Relaxed crystal structures

RbTiSe2 (C2/c), relaxed in r2SCAN+rVV10:
{"group": "C2/c", "cell": {"a": 7.558, "b": 12.131, "c": 6.059, "beta": 114.2}, "sites": [["Rb", "4e", 0, 0.1451, 0.25], ["Ti", "4e", 0, 0.5048, 0.25], ["Se", "8f", 0.203, 0.3904, 0.113]]}

RbTiSe2 (R-3m), relaxed in r2SCAN+rVV10:
{"group": "R-3m", "cell": {"a": 3.838, "c": 23.489}, "sites": [["Rb", "3a", 0, 0, 0], ["Ti", "3b", 0, 0, 0.5], ["Se", "6c", 0, 0, 0.2279]]}
